Relaxed point defects in GaSn2Bi (I-42d)

Each is one defect in a periodic cell, named by the atoms that it adds and removes. Nearby atoms may have rearranged, and its site needn't be the most stable one. Unless it was free, the lattice is the bulk crystal's, which may come from another functional.

One Sn vacancy (Bi12Ga12Sn23), relaxed in r2SCAN+rVV10:
47
Lattice="3.2083 -9.625 -6.4648 3.2083 9.625 -6.4648 19.25 -12.8334 -12.9297" pbc="T T T"
Bi 22.448 -12.846 -22.626
Sn 20.898 -8.293 -21.011
Bi 19.271 -12.817 -19.409
Bi 19.312 -6.404 -19.402
Sn 21.112 -17.635 -17.918
Sn 14.585 -4.947 -17.933
Sn 17.391 -7.999 -17.786
Sn 21.12 -11.233 -17.747
Sn 21.159 -4.869 -17.66
Bi 19.278 -16.045 -16.183
Ga 16.063 -12.811 -16.187
Bi 19.318 -9.527 -16.16
Ga 15.993 -6.389 -16.199
Bi 12.906 -3.217 -16.216
Sn 14.362 -7.859 -14.695
Sn 14.481 -14.158 -14.552
Sn 17.676 -11.397 -14.592
Sn 17.625 -5.096 -14.567
Sn 11.314 -5.033 -14.539
Sn 14.42 -1.325 -14.535
Ga 19.075 -13.07 -13.114
Bi 15.965 -9.644 -12.968
Ga 12.892 -6.485 -12.959
Ga 12.823 -12.882 -12.933
Bi 9.706 -3.194 -12.871
Ga 12.81 0.012 -12.915
Sn 14.184 -4.804 -11.356
Sn 14.135 -11.266 -11.298
Sn 11.469 -8.009 -11.307
Sn 7.804 -4.81 -11.312
Sn 11.429 -1.453 -11.177
Bi 9.319 0.248 -9.986
Ga 12.83 -9.605 -9.691
Bi 9.623 -6.419 -9.64
Ga 6.545 -3.231 -9.599
Ga 6.217 3.427 -9.52
Sn 8.215 -1.777 -8.161
Sn 4.988 -4.626 -7.98
Sn 4.84 1.755 -8.029
Sn 7.945 -8.156 -7.923
Ga 3.289 -3.186 -6.546
Bi 6.482 -0.09 -6.453
Ga 3.244 3.196 -6.447
Bi 6.066 -6.676 -6.163
Sn 4.553 -1.612 -4.814
Ga 3.308 0.073 -3.195
Sn 1.714 -1.379 -1.643

One Ga vacancy (Bi12Ga11Sn24), relaxed in r2SCAN+rVV10:
47
Lattice="3.2083 -9.625 -6.4648 3.2083 9.625 -6.4648 19.25 -12.8334 -12.9297" pbc="T T T"
Bi 22.394 -12.799 -22.686
Sn 20.835 -8.209 -21.026
Ga 22.461 -16.069 -19.468
Bi 19.291 -12.784 -19.399
Ga 22.435 -9.581 -19.408
Bi 19.215 -6.419 -19.327
Sn 20.984 -17.727 -17.989
Sn 21.112 -4.705 -17.873
Sn 14.67 -4.796 -17.821
Sn 21.023 -11.073 -17.714
Sn 17.438 -8.086 -17.674
Bi 19.288 -16.058 -16.241
Ga 15.968 -6.435 -16.183
Bi 12.82 -3.166 -16.195
Bi 19.004 -9.882 -15.914
Ga 16.356 -12.751 -15.837
Sn 17.61 -5.075 -14.591
Sn 11.185 -5.04 -14.61
Sn 14.475 -14.117 -14.476
Sn 14.428 -7.788 -14.491
Sn 14.432 -1.316 -14.544
Sn 18.655 -12.534 -13.572
Bi 16.169 -9.881 -13.277
Ga 12.813 -12.743 -12.911
Ga 12.796 -6.334 -12.926
Bi 9.704 -3.122 -12.871
Ga 12.838 0.036 -12.884
Sn 7.58 1.624 -11.53
Sn 14.221 -11.079 -11.402
Sn 7.779 -4.757 -11.354
Sn 11.452 -7.963 -11.315
Sn 14.201 -4.72 -11.284
Sn 11.641 -1.582 -11.125
Ga 6.408 -3.134 -9.758
Bi 9.556 0.095 -9.804
Ga 6.331 3.253 -9.791
Ga 12.822 -9.577 -9.711
Bi 9.624 -6.34 -9.664
Sn 4.706 -4.583 -8.288
Sn 8.002 -8.259 -8.06
Sn 8.023 -1.804 -8.138
Sn 4.759 1.883 -8.127
Bi 6.342 -6.338 -6.545
Bi 6.393 0.043 -6.496
Sn 4.511 -1.595 -4.901
Ga 3.205 0.078 -3.301
Sn 1.613 -1.319 -1.67

One Bi vacancy (Bi11Ga12Sn24), relaxed in r2SCAN+rVV10:
47
Lattice="3.2083 -9.625 -6.4648 3.2083 9.625 -6.4648 19.25 -12.8334 -12.9297" pbc="T T T"
Bi 22.494 -12.755 -22.586
Sn 20.795 -8.329 -21.013
Ga 22.282 -16.276 -19.54
Bi 19.136 -12.893 -19.396
Bi 19.235 -6.426 -19.378
Sn 21.072 -11.231 -17.902
Sn 17.352 -8.041 -17.786
Sn 21.091 -4.846 -17.712
Sn 21.146 -17.72 -17.625
Sn 14.608 -4.689 -17.606
Bi 19.209 -16.08 -16.132
Ga 16.006 -12.842 -16.125
Bi 19.243 -9.659 -16.149
Ga 16.019 -6.435 -16.142
Sn 14.332 -1.481 -14.667
Sn 11.394 -5.032 -14.59
Sn 17.64 -5.008 -14.57
Sn 14.379 -14.18 -14.508
Sn 17.651 -11.527 -14.506
Sn 14.426 -7.783 -14.513
Ga 12.754 -12.852 -12.906
Bi 16.069 -9.638 -12.885
Ga 12.753 -6.549 -12.865
Bi 9.662 -3.329 -12.893
Ga 12.857 -0.098 -12.933
Ga 6.432 -0.043 -12.88
Sn 11.244 -8.269 -11.487
Sn 14.13 -11.241 -11.295
Sn 7.729 -4.856 -11.257
Sn 14.083 -4.892 -11.275
Sn 11.425 -1.61 -11.271
Sn 7.773 1.573 -11.26
Bi 9.278 -12.615 -9.965
Ga 12.733 -9.61 -9.715
Bi 9.681 -6.458 -9.73
Ga 6.515 -3.163 -9.62
Bi 9.562 -0.065 -9.572
Ga 6.486 3.132 -9.533
Sn 4.898 -4.614 -8.087
Sn 8.078 -8.257 -8.049
Sn 4.983 1.692 -7.889
Sn 7.826 -1.731 -7.813
Ga 3.266 3.199 -6.543
Bi 6.463 -6.434 -6.37
Sn 5.947 -0.35 -6.082
Ga 3.002 0.197 -3.057
Sn 1.613 -1.472 -1.55
